Relaxed structures from a DFT study of PH3 adsorbed on diamond(100)-(2×1), with one H on each dimer atom

They can include metastable forms and reference structures, such as a clean host or a free molecule. Learned potentials proposed many of the starting structures, and made any amorphous part.

A slab (C128H35P), relaxed in r2SCAN+rVV10 with the first 64 atoms held:
164
Lattice="10.0616 0 0 0 10.0616 0 0 0 25" pbc="T T F"
H 0 0.053 5.001
H 2.515 0.054 5
H 5.031 0.055 5
H 7.546 0.054 5
H 0 2.539 5.028
H 2.516 2.54 5.028
H 5.031 2.541 5.029
H 7.546 2.54 5.028
H 0 5.085 5
H 2.516 5.085 5
H 5.031 5.085 5.001
H 7.546 5.085 5
H 0 7.57 5.028
H 2.517 7.57 5.029
H 5.031 7.57 5.028
H 7.545 7.57 5.029
C 0 0.473 6.012
C 2.515 0.473 6.011
C 5.031 0.474 6.012
C 7.546 0.473 6.011
C 0 2.096 6.029
C 2.515 2.097 6.029
C 5.031 2.097 6.03
C 7.546 2.097 6.029
C 0 5.504 6.012
C 2.515 5.504 6.012
C 5.031 5.504 6.012
C 7.546 5.504 6.012
C 0 7.127 6.03
C 2.516 7.127 6.03
C 5.031 7.127 6.029
C 7.546 7.127 6.03
C 1.258 0.11 6.818
C 3.773 0.11 6.818
C 6.288 0.11 6.818
C 8.804 0.11 6.818
C 1.258 2.446 6.843
C 3.773 2.446 6.844
C 6.289 2.446 6.844
C 8.804 2.446 6.843
C 1.258 5.141 6.818
C 3.773 5.141 6.819
C 6.288 5.141 6.819
C 8.804 5.141 6.818
C 1.258 7.477 6.843
C 3.774 7.477 6.843
C 6.288 7.477 6.843
C 8.804 7.477 6.843
C 1.258 3.808 7.638
C 3.773 3.808 7.638
C 6.289 3.808 7.638
C 8.804 3.808 7.638
C 1.258 8.839 7.638
C 3.773 8.839 7.638
C 6.288 8.839 7.638
C 8.804 8.839 7.638
C 1.258 1.258 7.823
C 3.773 1.258 7.823
C 6.288 1.258 7.823
C 8.804 1.258 7.823
C 1.258 6.289 7.823
C 3.773 6.289 7.824
C 6.288 6.289 7.824
C 8.804 6.289 7.823
C 0 3.809 8.563
C 2.515 3.809 8.563
C 5.031 3.809 8.563
C 7.546 3.809 8.563
C 0 8.839 8.563
C 2.515 8.839 8.563
C 5.031 8.839 8.563
C 7.546 8.839 8.563
C 0 1.261 8.675
C 2.515 1.261 8.675
C 5.031 1.261 8.675
C 7.546 1.261 8.675
C 0 6.292 8.675
C 2.515 6.292 8.675
C 5.031 6.292 8.675
C 7.546 6.292 8.675
C 0 2.556 9.457
C 2.515 2.556 9.456
C 5.031 2.556 9.456
C 7.546 2.556 9.456
C 0 7.587 9.457
C 2.515 7.587 9.457
C 5.031 7.587 9.457
C 7.546 7.587 9.457
C 0 0.008 9.569
C 2.515 0.008 9.568
C 5.031 0.008 9.568
C 7.546 0.008 9.568
C 0 5.039 9.569
C 2.515 5.039 9.569
C 5.031 5.039 9.569
C 7.546 5.039 9.569
C 1.258 2.558 10.308
C 3.773 2.558 10.307
C 6.289 2.558 10.307
C 8.804 2.558 10.308
C 1.258 7.589 10.308
C 3.773 7.589 10.309
C 6.288 7.589 10.308
C 8.804 7.589 10.308
C 1.258 0.009 10.494
C 3.773 0.009 10.494
C 6.289 0.009 10.493
C 8.804 0.009 10.494
C 1.258 5.04 10.494
C 3.773 5.04 10.494
C 6.288 5.04 10.494
C 8.804 5.04 10.494
C 1.258 1.371 11.289
C 3.773 1.371 11.287
C 6.289 1.371 11.287
C 8.804 1.371 11.289
C 1.258 3.707 11.313
C 3.773 3.707 11.312
C 6.289 3.707 11.312
C 8.804 3.707 11.313
C 1.258 6.402 11.289
C 3.773 6.402 11.29
C 6.288 6.402 11.29
C 8.804 6.402 11.289
C 1.258 8.738 11.313
C 3.773 8.738 11.313
C 6.288 8.738 11.313
C 8.804 8.738 11.313
C 0 1.721 12.103
C 2.516 1.721 12.102
C 5.031 1.72 12.098
C 7.546 1.721 12.102
C 0 3.344 12.12
C 2.516 3.344 12.119
C 5.031 3.343 12.118
C 7.546 3.344 12.119
C 0 6.753 12.103
C 2.515 6.753 12.103
C 5.031 6.753 12.103
C 7.546 6.753 12.103
C 0 8.375 12.12
C 2.515 8.376 12.12
C 5.031 8.376 12.12
C 7.546 8.376 12.12
H 0 1.28 13.105
H 2.517 1.278 13.104
H 5.031 1.269 13.096
H 7.544 1.278 13.104
H 0 3.764 13.131
H 2.516 3.764 13.131
H 5.031 3.764 13.129
H 7.545 3.764 13.131
H 0 6.312 13.105
H 2.516 6.312 13.105
H 5.031 6.312 13.106
H 7.546 6.312 13.105
H 0 8.794 13.131
H 2.516 8.795 13.131
H 5.031 8.796 13.132
H 7.545 8.795 13.131
H 4.007 2.53 15.296
H 6.063 2.533 15.292
P 5.038 1.725 15.85
H 5.039 2.434 17.081

A slab (C128H35P), relaxed in r2SCAN+rVV10 with the first 64 atoms held:
164
Lattice="10.0616 0 0 0 10.0616 0 0 0 25" pbc="T T F"
H 0 0.053 5.001
H 2.515 0.054 5
H 5.031 0.055 5
H 7.546 0.054 5
H 0 2.539 5.028
H 2.516 2.54 5.028
H 5.031 2.541 5.029
H 7.546 2.54 5.028
H 0 5.085 5
H 2.516 5.085 5
H 5.031 5.085 5.001
H 7.546 5.085 5
H 0 7.57 5.028
H 2.517 7.57 5.029
H 5.031 7.57 5.028
H 7.545 7.57 5.029
C 0 0.473 6.012
C 2.515 0.473 6.011
C 5.031 0.474 6.012
C 7.546 0.473 6.011
C 0 2.096 6.029
C 2.515 2.097 6.029
C 5.031 2.097 6.03
C 7.546 2.097 6.029
C 0 5.504 6.012
C 2.515 5.504 6.012
C 5.031 5.504 6.012
C 7.546 5.504 6.012
C 0 7.127 6.03
C 2.516 7.127 6.03
C 5.031 7.127 6.029
C 7.546 7.127 6.03
C 1.258 0.11 6.818
C 3.773 0.11 6.818
C 6.288 0.11 6.818
C 8.804 0.11 6.818
C 1.258 2.446 6.843
C 3.773 2.446 6.844
C 6.289 2.446 6.844
C 8.804 2.446 6.843
C 1.258 5.141 6.818
C 3.773 5.141 6.819
C 6.288 5.141 6.819
C 8.804 5.141 6.818
C 1.258 7.477 6.843
C 3.774 7.477 6.843
C 6.288 7.477 6.843
C 8.804 7.477 6.843
C 1.258 3.808 7.638
C 3.773 3.808 7.638
C 6.289 3.808 7.638
C 8.804 3.808 7.638
C 1.258 8.839 7.638
C 3.773 8.839 7.638
C 6.288 8.839 7.638
C 8.804 8.839 7.638
C 1.258 1.258 7.823
C 3.773 1.258 7.823
C 6.288 1.258 7.823
C 8.804 1.258 7.823
C 1.258 6.289 7.823
C 3.773 6.289 7.824
C 6.288 6.289 7.824
C 8.804 6.289 7.823
C 0 3.809 8.563
C 2.515 3.809 8.563
C 5.031 3.809 8.563
C 7.546 3.809 8.564
C 0 8.839 8.563
C 2.515 8.839 8.563
C 5.031 8.839 8.563
C 7.546 8.839 8.563
C 0 1.261 8.675
C 2.515 1.261 8.675
C 5.031 1.261 8.675
C 7.546 1.261 8.675
C 0 6.292 8.675
C 2.515 6.292 8.675
C 5.031 6.292 8.676
C 7.546 6.292 8.675
C 0 2.556 9.456
C 2.515 2.556 9.456
C 5.031 2.556 9.457
C 7.546 2.556 9.457
C 0 7.587 9.457
C 2.515 7.587 9.457
C 5.031 7.587 9.457
C 7.546 7.587 9.457
C 0 0.008 9.569
C 2.515 0.008 9.569
C 5.031 0.008 9.569
C 7.546 0.008 9.569
C 0 5.039 9.569
C 2.515 5.039 9.569
C 5.031 5.039 9.569
C 7.546 5.039 9.569
C 1.258 2.558 10.307
C 3.773 2.558 10.307
C 6.288 2.558 10.309
C 8.804 2.558 10.308
C 1.258 7.589 10.309
C 3.773 7.589 10.309
C 6.288 7.589 10.309
C 8.804 7.589 10.309
C 1.258 0.009 10.494
C 3.773 0.009 10.494
C 6.288 0.009 10.494
C 8.804 0.009 10.494
C 1.258 5.04 10.495
C 3.773 5.04 10.495
C 6.288 5.04 10.495
C 8.804 5.04 10.495
C 1.258 1.371 11.287
C 3.773 1.371 11.287
C 6.288 1.371 11.29
C 8.804 1.371 11.289
C 1.258 3.707 11.313
C 3.773 3.707 11.313
C 6.288 3.707 11.314
C 8.804 3.707 11.313
C 1.258 6.402 11.29
C 3.773 6.402 11.29
C 6.288 6.402 11.29
C 8.804 6.402 11.29
C 1.258 8.738 11.313
C 3.773 8.738 11.314
C 6.288 8.738 11.313
C 8.804 8.738 11.313
C 0 1.721 12.102
C 2.515 1.72 12.099
C 5.03 1.721 12.103
C 7.546 1.721 12.103
C 0 3.343 12.119
C 2.515 3.343 12.119
C 5.03 3.344 12.12
C 7.546 3.344 12.12
C 0 6.753 12.103
C 2.515 6.753 12.103
C 5.031 6.753 12.103
C 7.546 6.752 12.103
C 0 8.376 12.12
C 2.515 8.376 12.121
C 5.031 8.375 12.12
C 7.546 8.375 12.12
H 0.001 1.278 13.104
H 2.516 1.269 13.096
H 5.029 1.279 13.105
H 7.547 1.28 13.105
H 0 3.765 13.13
H 2.516 3.764 13.13
H 5.03 3.764 13.131
H 7.547 3.764 13.131
H 0 6.312 13.106
H 2.515 6.312 13.106
H 5.031 6.312 13.106
H 7.546 6.312 13.105
H 0.001 8.795 13.132
H 2.514 8.796 13.132
H 5.03 8.795 13.131
H 7.546 8.794 13.131
H 1.252 2.638 15.212
H 3.282 2.39 15.42
P 2.113 1.699 15.837
H 2.067 2.37 17.088

A slab (C128H35P), relaxed in r2SCAN+rVV10 with the first 64 atoms held:
164
Lattice="10.0616 0 0 0 10.0616 0 0 0 25" pbc="T T F"
H 0 0.053 5.001
H 2.515 0.054 5
H 5.031 0.055 5
H 7.546 0.054 5
H 0 2.539 5.028
H 2.516 2.54 5.028
H 5.031 2.541 5.029
H 7.546 2.54 5.028
H 0 5.085 5
H 2.516 5.085 5
H 5.031 5.085 5.001
H 7.546 5.085 5
H 0 7.57 5.028
H 2.517 7.57 5.029
H 5.031 7.57 5.028
H 7.545 7.57 5.029
C 0 0.473 6.012
C 2.515 0.473 6.011
C 5.031 0.474 6.012
C 7.546 0.473 6.011
C 0 2.096 6.029
C 2.515 2.097 6.029
C 5.031 2.097 6.03
C 7.546 2.097 6.029
C 0 5.504 6.012
C 2.515 5.504 6.012
C 5.031 5.504 6.012
C 7.546 5.504 6.012
C 0 7.127 6.03
C 2.516 7.127 6.03
C 5.031 7.127 6.029
C 7.546 7.127 6.03
C 1.258 0.11 6.818
C 3.773 0.11 6.818
C 6.288 0.11 6.818
C 8.804 0.11 6.818
C 1.258 2.446 6.843
C 3.773 2.446 6.844
C 6.289 2.446 6.844
C 8.804 2.446 6.843
C 1.258 5.141 6.818
C 3.773 5.141 6.819
C 6.288 5.141 6.819
C 8.804 5.141 6.818
C 1.258 7.477 6.843
C 3.774 7.477 6.843
C 6.288 7.477 6.843
C 8.804 7.477 6.843
C 1.258 3.808 7.638
C 3.773 3.808 7.638
C 6.289 3.808 7.638
C 8.804 3.808 7.638
C 1.258 8.839 7.638
C 3.773 8.839 7.638
C 6.288 8.839 7.638
C 8.804 8.839 7.638
C 1.258 1.258 7.823
C 3.773 1.258 7.823
C 6.288 1.258 7.823
C 8.804 1.258 7.823
C 1.258 6.289 7.823
C 3.773 6.289 7.824
C 6.288 6.289 7.824
C 8.804 6.289 7.823
C 0 3.809 8.563
C 2.516 3.809 8.563
C 5.031 3.808 8.563
C 7.546 3.809 8.563
C 0 8.839 8.563
C 2.515 8.839 8.563
C 5.031 8.839 8.563
C 7.546 8.839 8.563
C 0 1.261 8.675
C 2.515 1.261 8.675
C 5.031 1.261 8.675
C 7.546 1.261 8.675
C 0 6.292 8.675
C 2.515 6.292 8.675
C 5.031 6.292 8.676
C 7.546 6.292 8.675
C 0 2.556 9.456
C 2.516 2.556 9.456
C 5.031 2.556 9.457
C 7.546 2.556 9.456
C 0 7.587 9.457
C 2.515 7.587 9.457
C 5.031 7.587 9.457
C 7.546 7.587 9.457
C 0 0.008 9.568
C 2.516 0.008 9.569
C 5.031 0.008 9.569
C 7.546 0.008 9.568
C 0 5.039 9.569
C 2.515 5.039 9.569
C 5.031 5.039 9.569
C 7.546 5.039 9.569
C 1.258 2.558 10.307
C 3.773 2.558 10.308
C 6.288 2.558 10.308
C 8.804 2.558 10.307
C 1.258 7.589 10.308
C 3.773 7.589 10.309
C 6.288 7.589 10.309
C 8.804 7.589 10.308
C 1.258 0.009 10.494
C 3.773 0.009 10.494
C 6.288 0.009 10.494
C 8.804 0.009 10.493
C 1.258 5.04 10.495
C 3.773 5.04 10.495
C 6.289 5.04 10.495
C 8.804 5.04 10.494
C 1.258 1.371 11.287
C 3.773 1.371 11.289
C 6.288 1.371 11.288
C 8.804 1.37 11.288
C 1.258 3.706 11.313
C 3.773 3.707 11.314
C 6.288 3.707 11.313
C 8.804 3.706 11.313
C 1.258 6.402 11.29
C 3.773 6.402 11.29
C 6.288 6.402 11.29
C 8.804 6.402 11.29
C 1.258 8.738 11.313
C 3.773 8.738 11.313
C 6.288 8.738 11.313
C 8.804 8.738 11.313
C 0.001 1.721 12.099
C 2.515 1.721 12.103
C 5.031 1.721 12.103
C 7.546 1.72 12.101
C 0 3.343 12.119
C 2.515 3.343 12.12
C 5.031 3.344 12.12
C 7.546 3.343 12.119
C 0 6.752 12.103
C 2.515 6.752 12.103
C 5.031 6.752 12.103
C 7.546 6.752 12.103
C 0 8.376 12.12
C 2.515 8.375 12.12
C 5.031 8.375 12.12
C 7.546 8.375 12.12
H 0.007 1.275 13.098
H 2.513 1.281 13.105
H 5.031 1.28 13.105
H 7.544 1.278 13.103
H 0.002 3.76 13.132
H 2.514 3.761 13.132
H 5.031 3.763 13.131
H 7.546 3.764 13.131
H 0 6.311 13.105
H 2.515 6.311 13.105
H 5.031 6.311 13.105
H 7.546 6.311 13.105
H 0.001 8.795 13.131
H 2.515 8.795 13.131
H 5.03 8.795 13.131
H 7.546 8.795 13.131
H 8.616 2.383 15.186
H 8.848 0.342 15.321
P 9.498 1.49 15.848
H 8.719 1.476 17.036

A slab (C128H35P), relaxed in r2SCAN+rVV10 with the first 64 atoms held:
164
Lattice="10.0616 0 0 0 10.0616 0 0 0 25" pbc="T T F"
H 0 0.053 5.001
H 2.515 0.054 5
H 5.031 0.055 5
H 7.546 0.054 5
H 0 2.539 5.028
H 2.516 2.54 5.028
H 5.031 2.541 5.029
H 7.546 2.54 5.028
H 0 5.085 5
H 2.516 5.085 5
H 5.031 5.085 5.001
H 7.546 5.085 5
H 0 7.57 5.028
H 2.517 7.57 5.029
H 5.031 7.57 5.028
H 7.545 7.57 5.029
C 0 0.473 6.012
C 2.515 0.473 6.011
C 5.031 0.474 6.012
C 7.546 0.473 6.011
C 0 2.096 6.029
C 2.515 2.097 6.029
C 5.031 2.097 6.03
C 7.546 2.097 6.029
C 0 5.504 6.012
C 2.515 5.504 6.012
C 5.031 5.504 6.012
C 7.546 5.504 6.012
C 0 7.127 6.03
C 2.516 7.127 6.03
C 5.031 7.127 6.029
C 7.546 7.127 6.03
C 1.258 0.11 6.818
C 3.773 0.11 6.818
C 6.288 0.11 6.818
C 8.804 0.11 6.818
C 1.258 2.446 6.843
C 3.773 2.446 6.844
C 6.289 2.446 6.844
C 8.804 2.446 6.843
C 1.258 5.141 6.818
C 3.773 5.141 6.819
C 6.288 5.141 6.819
C 8.804 5.141 6.818
C 1.258 7.477 6.843
C 3.774 7.477 6.843
C 6.288 7.477 6.843
C 8.804 7.477 6.843
C 1.258 3.808 7.638
C 3.773 3.808 7.638
C 6.289 3.808 7.638
C 8.804 3.808 7.638
C 1.258 8.839 7.638
C 3.773 8.839 7.638
C 6.288 8.839 7.638
C 8.804 8.839 7.638
C 1.258 1.258 7.823
C 3.773 1.258 7.823
C 6.288 1.258 7.823
C 8.804 1.258 7.823
C 1.258 6.289 7.823
C 3.773 6.289 7.824
C 6.288 6.289 7.824
C 8.804 6.289 7.823
C 0 3.809 8.563
C 2.515 3.809 8.563
C 5.031 3.809 8.563
C 7.546 3.809 8.563
C 0 8.839 8.563
C 2.515 8.839 8.563
C 5.031 8.839 8.563
C 7.546 8.839 8.563
C 0 1.261 8.675
C 2.515 1.261 8.675
C 5.03 1.261 8.675
C 7.546 1.261 8.674
C 0 6.292 8.675
C 2.515 6.292 8.675
C 5.031 6.292 8.675
C 7.546 6.292 8.675
C 0 2.556 9.456
C 2.515 2.556 9.457
C 5.031 2.556 9.456
C 7.546 2.556 9.456
C 0 7.587 9.457
C 2.515 7.587 9.457
C 5.031 7.587 9.457
C 7.546 7.587 9.457
C 0 0.008 9.568
C 2.515 0.008 9.569
C 5.031 0.008 9.568
C 7.546 0.008 9.568
C 0 5.039 9.569
C 2.515 5.039 9.569
C 5.031 5.039 9.569
C 7.546 5.039 9.569
C 1.258 2.558 10.308
C 3.773 2.558 10.308
C 6.288 2.558 10.307
C 8.804 2.558 10.307
C 1.258 7.589 10.308
C 3.773 7.589 10.309
C 6.289 7.589 10.308
C 8.804 7.589 10.308
C 1.258 0.009 10.494
C 3.773 0.009 10.494
C 6.288 0.009 10.493
C 8.804 0.009 10.493
C 1.258 5.04 10.494
C 3.773 5.04 10.495
C 6.289 5.04 10.495
C 8.804 5.04 10.494
C 1.258 1.371 11.289
C 3.773 1.371 11.289
C 6.288 1.371 11.287
C 8.804 1.371 11.287
C 1.258 3.707 11.313
C 3.773 3.707 11.313
C 6.288 3.706 11.313
C 8.804 3.706 11.313
C 1.258 6.402 11.29
C 3.773 6.402 11.29
C 6.289 6.402 11.29
C 8.804 6.402 11.29
C 1.258 8.738 11.313
C 3.773 8.738 11.313
C 6.289 8.738 11.313
C 8.804 8.738 11.313
C 0 1.72 12.102
C 2.515 1.721 12.102
C 5.031 1.721 12.102
C 7.546 1.72 12.098
C 0 3.343 12.119
C 2.515 3.344 12.12
C 5.031 3.344 12.12
C 7.546 3.342 12.119
C 0 6.753 12.103
C 2.515 6.752 12.103
C 5.031 6.753 12.103
C 7.546 6.753 12.103
C 0 8.376 12.12
C 2.515 8.375 12.12
C 5.031 8.375 12.12
C 7.546 8.376 12.12
H 2.515 1.28 13.104
H 5.032 1.278 13.104
H 7.545 1.268 13.095
H 10.06 1.276 13.103
H 0 3.764 13.13
H 2.515 3.764 13.131
H 5.032 3.763 13.131
H 7.545 3.761 13.131
H 0 6.312 13.105
H 2.515 6.312 13.105
H 5.031 6.312 13.105
H 7.546 6.312 13.106
H 2.515 8.795 13.131
H 5.031 8.795 13.131
H 7.548 8.796 13.131
H 10.06 8.796 13.131
H 8.742 2.535 15.25
H 6.836 1.817 15.538
P 8.157 1.363 15.797
H 8.159 1.881 17.119
